Relaxed structures from a DFT study of Al in place of Zr at the 180° domain wall on (010) in polar orthorhombic (Pca21) ZrO2

They can include metastable forms and reference structures, such as a clean host or a free molecule. Learned potentials proposed many of the starting structures, and made any amorphous part.

The defect with the wall at one place (AlO176Zr87, charge -1), relaxed in r2SCAN+rVV10:
264
Lattice="5.0826 5.2714 0 -5.0826 5.2714 0 0.0003 -0.0006 55.8337" pbc="T T T"
O -1.29 1.574 0.065
O -3.831 6.346 0.062
O 1.252 6.346 0.062
O -1.29 6.845 0.065
Zr 0.024 2.654 1.26
Zr -2.522 5.26 1.26
Zr 2.56 5.26 1.26
Zr 0.024 7.925 1.26
O 1.291 1.638 2.53
O -1.263 3.667 2.533
O -3.803 4.239 2.533
O 1.279 4.239 2.533
O -1.251 6.268 2.533
O 3.831 6.268 2.533
O 1.291 6.909 2.53
O -1.263 8.939 2.533
Zr -2.537 2.649 3.819
Zr 2.546 2.648 3.819
Zr -0.001 5.249 3.819
Zr -0.001 10.521 3.819
O -1.225 1.56 5.005
O -3.766 6.332 5.002
O 1.317 6.332 5.002
O -1.225 6.831 5.005
O 1.381 3.736 5.148
O -1.161 4.155 5.146
O 3.922 4.155 5.146
O 1.381 9.008 5.148
Zr 0.099 2.517 6.304
Zr -2.445 5.371 6.304
Zr 2.637 5.371 6.304
Zr 0.099 7.788 6.304
O -0.71 0.738 7.327
O -0.71 6.01 7.327
O -3.252 7.146 7.328
O 1.831 7.146 7.328
O -0.771 3.393 7.908
O -3.312 4.49 7.908
O 1.77 4.49 7.908
O -0.771 8.665 7.908
Zr -2.506 2.767 8.989
Zr 2.577 2.767 8.989
Zr 0.035 5.116 8.988
Zr 0.035 10.387 8.988
O -1.207 1.429 9.986
O -3.748 6.452 9.986
O 1.334 6.452 9.986
O -1.207 6.7 9.986
O 1.319 3.827 10.334
O -1.222 4.054 10.334
O 3.86 4.054 10.334
O 1.319 9.098 10.334
Zr 0.051 2.466 11.369
Zr -2.49 5.413 11.369
Zr 2.592 5.413 11.369
Zr 0.051 7.737 11.368
O -0.664 5.959 12.352
O 4.418 5.959 12.352
O -3.206 7.19 12.352
O 1.877 7.19 12.352
O -0.682 3.332 13.04
O -3.223 4.544 13.041
O 1.859 4.544 13.04
O -0.682 8.604 13.04
Zr -2.502 2.777 14.073
Zr 2.581 2.777 14.073
Zr 0.039 5.098 14.072
Zr 0.039 10.37 14.072
O -1.212 1.407 15.043
O -3.754 6.466 15.043
O 1.33 6.467 15.043
O -1.212 6.678 15.042
O 1.311 3.835 15.415
O -1.23 4.038 15.416
O 3.852 4.039 15.416
O 1.311 9.106 15.416
Zr 0.043 2.459 16.441
Zr -2.499 5.412 16.442
Zr 2.583 5.413 16.441
Zr 0.042 7.73 16.441
O -0.67 5.955 17.417
O 4.411 5.957 17.42
O -3.212 7.186 17.417
O 1.87 7.186 17.419
O -0.683 3.329 18.108
O -3.222 4.541 18.108
O 1.858 4.54 18.105
O -0.683 8.599 18.106
Zr -2.498 2.766 19.146
Zr 2.584 2.768 19.144
Zr 0.041 5.098 19.143
Zr 0.041 10.372 19.146
O -1.205 1.42 20.132
O 1.336 6.448 20.124
O -3.75 6.45 20.123
O -1.208 6.683 20.122
O 1.305 3.812 20.467
O -1.232 4.051 20.479
O 3.847 4.056 20.471
O 1.308 9.083 20.471
Zr 0.033 2.483 21.533
Zr -2.509 5.395 21.525
Zr 2.567 5.392 21.529
Zr 0.036 7.736 21.526
O -0.756 5.992 22.541
O -3.295 7.124 22.536
O 4.313 6.017 22.559
O 1.785 7.126 22.559
O -3.286 4.466 23.131
O 1.782 4.484 23.12
O -0.744 8.639 23.115
O -0.739 3.346 23.166
Zr -2.468 2.724 24.234
Zr 2.607 2.73 24.21
Zr 0.072 5.165 24.232
Zr 0.09 10.419 24.18
O -3.665 6.341 25.226
O 1.419 6.351 25.303
O -1.114 6.826 25.276
O -1.167 1.524 25.402
O 3.812 4.224 25.405
O 1.265 3.702 25.464
O -1.294 4.225 25.466
O 1.28 8.972 25.52
Zr -0.045 2.667 26.691
Zr 2.579 5.273 26.734
Zr -0.057 7.888 26.691
Zr -2.689 5.242 26.751
O 1.371 1.648 27.735
O -1.519 8.821 27.738
O -1.445 3.61 27.887
O 1.14 4.27 27.912
O -1.255 6.275 27.929
O 1.314 6.869 27.905
O -4.064 4.337 28.03
O 3.894 6.215 28.123
Zr -0.005 5.301 29.205
Al 5.06 5.281 29.205
Zr -2.58 7.839 29.153
Zr 2.559 7.813 29.264
O 3.947 4.247 30.258
O -4.012 6.283 30.314
O 1.327 3.69 30.416
O -1.245 4.195 30.393
O 1.137 6.352 30.526
O 1.398 8.888 30.526
O -1.439 6.803 30.558
O -1.468 1.571 30.733
Zr -2.676 5.19 31.595
Zr 2.555 5.158 31.608
Zr -0.069 8.028 31.628
Zr -0.08 2.79 31.667
O 3.299 3.43 32.668
O -4.366 4.559 32.704
O 0.784 4.554 32.704
O -1.75 3.469 32.771
O 0.804 1.877 33.244
O 3.288 6.043 33.329
O -1.78 6.066 33.27
O 0.757 7.194 33.3
Zr -0.033 0.167 34.329
Zr -0.038 5.43 34.289
Zr -2.555 7.784 34.304
Zr 2.513 7.784 34.321
O 1.238 3.847 35.357
O -1.3 4.106 35.389
O 3.778 4.089 35.357
O 1.237 9.13 35.368
O -1.326 1.46 35.728
O -3.867 6.503 35.698
O 1.204 6.486 35.714
O -1.334 6.735 35.708
Zr -0.035 2.818 36.698
Zr -2.581 5.145 36.698
Zr 2.499 5.139 36.691
Zr -0.038 8.076 36.695
O -1.857 3.371 37.738
O 3.226 3.365 37.727
O -4.402 4.585 37.726
O 0.69 4.582 37.734
O 0.677 1.952 38.419
O -1.863 5.996 38.42
O 3.212 5.992 38.421
O 0.673 7.227 38.423
Zr -0.038 0.179 39.398
Zr -0.036 5.451 39.402
Zr -2.577 7.768 39.398
Zr 2.505 7.766 39.4
O 1.235 3.872 40.42
O -1.305 4.074 40.422
O 3.776 4.072 40.419
O 1.235 9.145 40.418
O -1.322 1.439 40.797
O -3.864 6.505 40.796
O 1.218 6.505 40.799
O -1.323 6.712 40.797
Zr -0.034 2.812 41.767
Zr -2.577 5.131 41.766
Zr 2.507 5.13 41.767
Zr -0.034 8.085 41.767
O -1.867 3.357 42.789
O 3.216 3.357 42.789
O -4.408 4.585 42.788
O 0.675 4.584 42.789
O 0.665 1.955 43.492
O -1.876 5.985 43.492
O 3.206 5.985 43.492
O 0.664 7.227 43.493
Zr -0.037 0.177 44.473
Zr -0.037 5.449 44.472
Zr -2.578 7.762 44.472
Zr 2.504 7.762 44.472
O 1.233 3.869 45.483
O -1.308 4.068 45.483
O 3.775 4.068 45.483
O 1.233 9.141 45.483
O -1.319 1.436 45.861
O -3.86 6.502 45.861
O 1.222 6.502 45.861
O -1.319 6.707 45.861
Zr -0.032 2.808 46.839
Zr -2.574 5.128 46.838
Zr 2.509 5.127 46.838
Zr -0.032 8.08 46.839
O -1.856 3.358 47.859
O 3.227 3.358 47.859
O -4.397 4.576 47.859
O 0.686 4.576 47.859
O 0.673 1.947 48.551
O -1.867 5.987 48.55
O 3.215 5.987 48.55
O 0.674 7.218 48.55
Zr -0.04 0.168 49.543
Zr -0.04 5.44 49.543
Zr -2.581 7.764 49.542
Zr 2.502 7.764 49.542
O 1.23 3.852 50.566
O -1.311 4.078 50.565
O 3.771 4.078 50.565
O 1.23 9.123 50.566
O -1.318 1.452 50.915
O -3.859 6.478 50.915
O 1.223 6.478 50.915
O -1.318 6.723 50.915
Zr -0.023 2.79 51.923
Zr -2.565 5.138 51.922
Zr 2.518 5.138 51.922
Zr -0.023 8.061 51.923
O -1.764 3.411 52.989
O -4.306 4.517 52.989
O 0.777 4.516 52.989
O -1.764 8.682 52.989
O 0.728 1.897 53.574
O -1.813 6.03 53.574
O 3.27 6.03 53.574
O 0.728 7.168 53.574
Zr -0.08 0.117 54.608
Zr -0.08 5.389 54.608
Zr -2.618 7.805 54.608
Zr 2.464 7.805 54.608
O -1.371 4.171 55.75
O 3.712 4.171 55.75
O 1.171 3.749 55.752
O 1.171 9.02 55.752

The defect with the wall at one place (AlO176Zr87, charge -1), relaxed in r2SCAN+rVV10:
264
Lattice="5.0826 5.2714 0 -5.0826 5.2714 0 0.0003 -0.0006 55.8337" pbc="T T T"
O -1.348 1.568 0.075
O -3.889 6.34 0.073
O 1.194 6.34 0.073
O -1.348 6.84 0.075
Zr -0.03 2.65 1.262
Zr -2.575 5.254 1.262
Zr 2.508 5.254 1.262
Zr -0.03 7.921 1.262
O 1.228 1.634 2.545
O -1.308 3.664 2.544
O -3.849 4.234 2.544
O 1.234 4.234 2.544
O -1.313 6.265 2.546
O 3.769 6.265 2.546
O 1.228 6.905 2.545
O -1.308 8.936 2.544
Zr 2.497 2.643 3.821
Zr -0.048 5.25 3.82
Zr 5.035 5.25 3.82
Zr 2.497 7.914 3.821
O -1.272 1.559 5.015
O -3.813 6.33 5.013
O 1.27 6.33 5.013
O -1.272 6.83 5.015
O 1.347 3.733 5.162
O -1.194 4.155 5.16
O 3.888 4.155 5.16
O 1.347 9.005 5.162
Zr 0.059 2.515 6.307
Zr -2.484 5.371 6.307
Zr 2.599 5.371 6.307
Zr 0.059 7.786 6.307
O 1.794 1.875 7.339
O -0.747 6.008 7.339
O 4.336 6.008 7.339
O 1.794 7.147 7.339
O -0.796 3.39 7.923
O -3.337 4.493 7.923
O 1.746 4.493 7.923
O -0.796 8.661 7.923
Zr -2.534 2.766 8.993
Zr 2.549 2.766 8.993
Zr 0.007 5.116 8.992
Zr 0.007 10.387 8.992
O -1.237 1.428 9.999
O -3.778 6.452 9.999
O 1.305 6.453 9.999
O -1.237 6.699 9.999
O 1.296 3.826 10.347
O -1.245 4.054 10.347
O 3.837 4.054 10.347
O 1.296 9.098 10.347
Zr 0.027 2.465 11.373
Zr -2.514 5.414 11.374
Zr 2.568 5.413 11.374
Zr 0.027 7.737 11.373
O -0.686 5.959 12.364
O 4.397 5.959 12.364
O -3.227 7.191 12.364
O 1.856 7.191 12.364
O -0.697 3.331 13.055
O -3.238 4.546 13.055
O 1.845 4.546 13.055
O -0.697 8.602 13.055
Zr -2.518 2.778 14.078
Zr 2.565 2.778 14.078
Zr 0.023 5.098 14.078
Zr 0.023 10.37 14.078
O -1.228 1.406 15.054
O -3.77 6.469 15.054
O 1.313 6.47 15.054
O -1.229 6.677 15.054
O 1.3 3.838 15.431
O -1.241 4.037 15.431
O 3.841 4.037 15.431
O 1.3 9.109 15.431
Zr 0.032 2.457 16.445
Zr -2.51 5.416 16.446
Zr 2.573 5.416 16.446
Zr 0.032 7.729 16.445
O -0.669 5.951 17.423
O 4.413 5.951 17.425
O -3.211 7.193 17.424
O 1.872 7.193 17.424
O -0.68 3.324 18.126
O -3.219 4.548 18.127
O 1.861 4.548 18.126
O -0.679 8.595 18.126
Zr -2.509 2.776 19.153
Zr 2.575 2.776 19.152
Zr 0.032 5.094 19.15
Zr 0.034 10.366 19.153
O -1.217 1.403 20.122
O -3.76 6.467 20.122
O 1.324 6.466 20.117
O -1.218 6.674 20.118
O 1.304 3.834 20.495
O -1.235 4.032 20.497
O 3.846 4.037 20.496
O 1.305 9.105 20.496
Zr 0.038 2.459 21.52
Zr -2.497 5.413 21.521
Zr 2.574 5.413 21.517
Zr 0.038 7.724 21.524
O -0.663 5.945 22.492
O 4.397 5.963 22.506
O -3.218 7.182 22.497
O 1.871 7.186 22.499
O -0.678 3.321 23.198
O -3.222 4.533 23.181
O 1.857 4.538 23.182
O -0.69 8.601 23.179
Zr -2.486 2.763 24.227
Zr 2.566 2.775 24.226
Zr 0.05 5.095 24.241
Zr 0.045 10.365 24.207
O -3.757 6.445 25.188
O 1.358 6.445 25.208
O -1.202 6.689 25.176
O -1.192 1.419 25.257
O 3.851 4.06 25.544
O 1.305 9.082 25.531
O 1.298 3.811 25.551
O -1.238 4.056 25.57
Zr -2.535 5.403 26.587
Zr 2.638 5.42 26.638
Zr 0.026 7.752 26.568
Zr 0.036 2.457 26.652
O 1.854 1.943 27.534
O -0.788 6.044 27.61
O 1.782 7.159 27.6
O 4.362 6 27.768
O -0.79 3.39 28.24
O 1.708 4.55 28.177
O -3.366 4.573 28.191
O -0.716 8.681 28.188
Al 0.119 10.234 29.128
Zr -2.535 2.789 29.249
Zr 2.588 2.857 29.191
Zr -0.005 5.18 29.249
O 1.021 1.068 30.234
O 3.824 4.408 30.351
O 1.172 6.421 30.368
O -1.396 6.889 30.408
O 1.265 3.75 30.523
O 1.186 9.038 30.451
O -1.327 4.304 30.553
O -1.531 1.74 30.665
Zr 2.528 5.341 31.638
Zr -2.785 5.422 31.554
Zr -0.091 2.684 31.682
Zr -0.055 7.92 31.664
O 1.19 1.611 32.906
O -3.848 4.275 32.936
O -1.341 8.933 32.883
O 1.26 4.305 32.989
O -1.399 6.305 32.962
O 1.159 6.911 32.985
O -1.227 3.614 33.096
O 3.692 6.282 33.102
Zr 2.493 2.646 34.181
Zr -0.082 5.288 34.171
Zr 5.06 5.27 34.216
Zr 2.512 7.874 34.238
O 3.743 4.194 35.402
O 1.206 8.983 35.438
O 1.213 3.703 35.452
O -1.333 4.224 35.49
O 1.074 1.116 35.558
O 1.058 6.373 35.6
O -1.484 6.83 35.589
O 3.596 6.813 35.677
Zr -0.144 2.772 36.706
Zr -2.691 5.185 36.701
Zr 2.399 5.169 36.684
Zr -0.143 8.01 36.688
O -1.869 3.414 37.795
O 3.217 3.399 37.759
O 0.681 4.53 37.78
O 0.659 9.806 37.754
O 0.696 1.885 38.35
O -1.847 6.044 38.355
O 3.213 6.025 38.376
O 0.683 7.169 38.364
Zr -0.103 0.152 39.378
Zr -0.097 5.426 39.387
Zr -2.636 7.778 39.379
Zr 2.443 7.768 39.387
O 1.169 3.843 40.434
O -1.371 4.086 40.442
O 3.71 4.08 40.433
O 1.167 9.117 40.43
O 1.145 1.21 40.776
O 1.143 6.48 40.788
O -1.399 6.72 40.78
O 3.688 6.715 40.787
Zr -0.104 2.797 41.767
Zr -2.648 5.131 41.764
Zr 2.438 5.127 41.767
Zr -0.104 8.069 41.765
O -1.922 3.355 42.802
O 3.163 3.355 42.801
O 0.623 4.568 42.803
O 0.62 9.841 42.799
O 0.614 1.94 43.489
O -1.928 5.982 43.488
O 3.153 5.981 43.491
O 0.611 7.213 43.49
Zr -0.099 0.167 44.471
Zr -0.099 5.439 44.47
Zr -2.639 7.755 44.47
Zr 2.443 7.755 44.47
O 1.175 3.858 45.493
O -1.366 4.062 45.493
O 3.716 4.062 45.492
O 1.174 9.13 45.492
O 1.159 1.219 45.865
O 1.158 6.49 45.866
O -1.383 6.702 45.866
O 3.7 6.702 45.866
Zr -0.092 2.799 46.84
Zr -2.634 5.121 46.839
Zr 2.449 5.121 46.839
Zr -0.092 8.07 46.84
O -1.911 3.353 47.868
O 3.172 3.353 47.869
O 0.631 4.565 47.869
O 0.631 9.837 47.868
O 0.617 1.938 48.557
O -1.924 5.979 48.557
O 3.158 5.979 48.557
O 0.617 7.21 48.557
Zr -0.098 0.161 49.544
Zr -0.098 5.432 49.544
Zr -2.639 7.756 49.543
Zr 2.444 7.756 49.543
O 1.176 3.844 50.575
O -1.365 4.071 50.575
O 3.718 4.071 50.575
O 1.176 9.115 50.575
O -1.378 1.446 50.923
O -3.919 6.469 50.923
O 1.164 6.469 50.923
O -1.378 6.717 50.923
Zr -0.078 2.782 51.925
Zr -2.62 5.132 51.924
Zr 2.463 5.132 51.924
Zr -0.078 8.053 51.925
O -1.814 3.407 53.001
O 3.268 3.407 53.001
O 0.727 4.506 53.001
O 0.727 9.778 53.001
O 0.673 1.89 53.583
O -1.868 6.023 53.583
O 3.215 6.023 53.583
O 0.673 7.161 53.583
Zr 2.409 2.526 54.61
Zr -0.134 5.383 54.61
Zr 4.949 5.383 54.61
Zr 2.41 7.798 54.61
O 1.124 3.744 55.764
O -1.417 4.163 55.762
O 3.665 4.163 55.762
O 1.124 9.015 55.764

The defect with the wall at one place (AlO176Zr87, charge -1), relaxed in r2SCAN+rVV10:
264
Lattice="5.0826 5.2714 0 -5.0826 5.2714 0 0.0003 -0.0006 55.8337" pbc="T T T"
O -1.334 1.567 0.073
O -3.875 6.339 0.071
O 1.208 6.339 0.071
O -1.334 6.839 0.073
Zr -0.016 2.65 1.256
Zr -2.561 5.252 1.256
Zr 2.521 5.252 1.256
Zr -0.016 7.922 1.256
O 1.236 1.632 2.543
O -1.292 3.663 2.543
O -3.833 4.233 2.543
O 1.249 4.233 2.543
O -1.306 6.263 2.545
O 3.777 6.263 2.545
O 1.236 6.904 2.543
O -1.292 8.934 2.543
Zr 2.509 2.641 3.815
Zr -0.036 5.249 3.814
Zr 5.047 5.249 3.814
Zr 2.509 7.912 3.815
O -1.262 1.558 5.013
O -3.803 6.328 5.011
O 1.279 6.328 5.011
O -1.262 6.829 5.013
O 1.362 3.731 5.16
O -1.179 4.154 5.158
O 3.903 4.154 5.158
O 1.362 9.003 5.16
Zr 0.07 2.514 6.301
Zr -2.473 5.369 6.301
Zr 2.61 5.369 6.301
Zr 0.071 7.785 6.301
O 1.804 1.873 7.337
O -0.736 6.007 7.336
O 4.346 6.007 7.336
O 1.804 7.145 7.337
O -0.783 3.387 7.921
O -3.324 4.492 7.921
O 1.758 4.492 7.921
O -0.783 8.658 7.921
Zr -2.523 2.765 8.988
Zr 2.56 2.765 8.987
Zr 0.018 5.114 8.986
Zr 0.018 10.386 8.986
O -1.227 1.426 9.996
O -3.769 6.452 9.996
O 1.314 6.452 9.996
O -1.228 6.697 9.996
O 1.307 3.825 10.345
O -1.234 4.052 10.345
O 3.849 4.052 10.345
O 1.308 9.096 10.345
Zr 0.037 2.464 11.367
Zr -2.505 5.412 11.368
Zr 2.578 5.412 11.368
Zr 0.037 7.736 11.367
O -0.676 5.958 12.361
O 4.406 5.958 12.361
O -3.218 7.189 12.361
O 1.865 7.189 12.361
O -0.687 3.328 13.052
O -3.227 4.546 13.052
O 1.855 4.546 13.052
O -0.687 8.6 13.052
Zr -2.509 2.777 14.072
Zr 2.574 2.777 14.072
Zr 0.032 5.096 14.072
Zr 0.032 10.368 14.071
O -1.221 1.403 15.051
O -3.763 6.468 15.051
O 1.32 6.469 15.05
O -1.222 6.675 15.05
O 1.309 3.836 15.428
O -1.232 4.035 15.428
O 3.851 4.035 15.428
O 1.309 9.108 15.428
Zr 0.039 2.455 16.439
Zr -2.502 5.414 16.439
Zr 2.581 5.415 16.439
Zr 0.04 7.727 16.438
O -0.662 5.95 17.419
O 4.421 5.95 17.421
O -3.204 7.191 17.42
O 1.879 7.191 17.42
O -0.671 3.321 18.123
O -3.211 4.548 18.124
O 1.87 4.547 18.123
O -0.671 8.593 18.123
Zr -2.502 2.774 19.146
Zr 2.582 2.775 19.145
Zr 0.039 5.092 19.143
Zr 0.041 10.364 19.146
O -1.212 1.401 20.117
O -3.754 6.466 20.118
O 1.329 6.465 20.113
O -1.213 6.672 20.113
O 1.312 3.833 20.491
O -1.228 4.03 20.494
O 3.853 4.035 20.493
O 1.312 9.104 20.492
Zr 0.044 2.457 21.512
Zr -2.491 5.412 21.513
Zr 2.58 5.411 21.51
Zr 0.044 7.722 21.516
O -0.656 5.943 22.486
O 4.404 5.961 22.5
O -3.212 7.18 22.492
O 1.878 7.186 22.492
O -0.671 3.317 23.194
O -3.215 4.533 23.178
O 1.864 4.537 23.178
O -0.682 8.597 23.177
Zr -2.482 2.762 24.219
Zr 2.569 2.775 24.219
Zr 0.054 5.092 24.234
Zr 0.05 10.362 24.2
O -1.189 1.414 25.249
O -3.754 6.446 25.183
O 1.359 6.447 25.197
O -1.201 6.685 25.169
O 1.304 3.813 25.549
O 3.855 4.055 25.54
O 1.31 9.084 25.528
O -1.233 4.051 25.566
Zr 0.041 2.451 26.643
Zr -2.527 5.404 26.578
Zr 2.641 5.42 26.626
Zr 0.03 7.748 26.558
O 1.868 1.948 27.524
O -0.771 6.033 27.595
O 1.797 7.165 27.581
O 4.375 5.991 27.754
O -0.775 3.384 28.238
O -3.349 4.578 28.193
O 1.723 4.554 28.179
O -0.699 8.674 28.188
Al 0.127 10.231 29.12
Zr -2.536 2.795 29.235
Zr 2.591 2.865 29.184
Zr -0.001 5.171 29.242
O 1.03 1.077 30.217
O 1.189 6.423 30.34
O 3.84 4.391 30.357
O -1.378 6.872 30.37
O 1.282 3.758 30.54
O 1.203 9.046 30.463
O -1.514 1.729 30.62
O -1.307 4.286 30.562
Zr -2.757 5.438 31.535
Zr 2.546 5.359 31.625
Zr -0.045 7.89 31.64
Zr -0.083 2.647 31.658
O 1.271 1.637 32.857
O -1.316 6.3 32.895
O 1.237 6.924 32.927
O -1.217 8.941 32.932
O -3.718 4.285 32.98
O 1.385 4.325 33.049
O 3.783 6.293 33.034
O -1.11 3.611 33.133
Zr -2.538 2.639 34.205
Zr 2.525 2.684 34.166
Zr -5.064 5.252 34.193
Zr -0.043 5.291 34.158
O 1.306 3.672 35.528
O 3.823 4.258 35.466
O -3.862 6.339 35.469
O 1.204 6.324 35.51
O -1.33 6.906 35.486
O 1.281 8.958 35.49
O -1.354 1.625 35.586
O -1.241 4.285 35.555
Zr -0.031 2.699 36.734
Zr -2.583 5.287 36.722
Zr 2.511 5.272 36.711
Zr -0.027 7.93 36.714
O -1.331 3.655 38.034
O -3.884 4.285 37.986
O 1.205 4.29 38.008
O -1.344 8.919 37.974
O 1.156 1.632 38.077
O -1.386 6.304 38.081
O 3.675 6.285 38.131
O 1.146 6.911 38.096
Zr -0.021 0.038 39.279
Zr 2.518 2.625 39.271
Zr -0.032 5.313 39.282
Zr 2.521 7.874 39.291
O 1.23 3.724 40.499
O -1.309 4.204 40.515
O 3.77 4.197 40.488
O 1.229 8.995 40.496
O -1.443 1.538 40.704
O -3.98 6.389 40.674
O 1.101 6.385 40.684
O -1.439 6.812 40.669
Zr -0.107 2.762 41.768
Zr -2.655 5.17 41.765
Zr 2.436 5.166 41.763
Zr -0.109 8.026 41.761
O -1.844 3.397 42.84
O 3.238 3.392 42.828
O 0.701 4.529 42.835
O 0.693 9.802 42.829
O 0.714 1.892 43.431
O -1.827 6.031 43.428
O 3.249 6.024 43.437
O 0.71 7.167 43.432
Zr -0.067 0.151 44.454
Zr -0.066 5.424 44.454
Zr -2.607 7.77 44.452
Zr 2.475 7.768 44.454
O 1.199 3.841 45.499
O -1.341 4.08 45.501
O 3.74 4.078 45.499
O 1.199 9.113 45.498
O -1.362 1.442 45.849
O -3.903 6.477 45.846
O 1.178 6.476 45.848
O -1.363 6.715 45.846
Zr -0.071 2.793 46.836
Zr -2.613 5.126 46.835
Zr 2.47 5.125 46.836
Zr -0.071 8.064 46.836
O -1.879 3.357 47.873
O 3.204 3.357 47.872
O 0.664 4.559 47.873
O 0.663 9.831 47.872
O 0.65 1.932 48.548
O -1.891 5.984 48.548
O 3.191 5.984 48.549
O 0.65 7.204 48.548
Zr -0.074 0.158 49.538
Zr -0.074 5.43 49.538
Zr -2.615 7.757 49.537
Zr 2.467 7.757 49.537
O 1.199 3.841 50.576
O -1.342 4.073 50.575
O 3.741 4.073 50.575
O 1.199 9.112 50.575
O -1.357 1.447 50.92
O -3.898 6.466 50.92
O 1.184 6.466 50.92
O -1.357 6.719 50.92
Zr -0.057 2.78 51.921
Zr -2.599 5.132 51.92
Zr 2.484 5.132 51.92
Zr -0.057 8.052 51.921
O -1.79 3.409 53.001
O -4.331 4.503 53.001
O 0.752 4.503 53.001
O -1.79 8.68 53.001
O 0.693 1.887 53.58
O -1.848 6.024 53.579
O 3.234 6.024 53.579
O 0.693 7.159 53.58
Zr 2.427 2.526 54.605
Zr -0.117 5.381 54.605
Zr 4.966 5.381 54.605
Zr 2.427 7.798 54.605
O 1.144 3.743 55.763
O -1.398 4.163 55.761
O 3.685 4.163 55.761
O 1.144 9.014 55.763
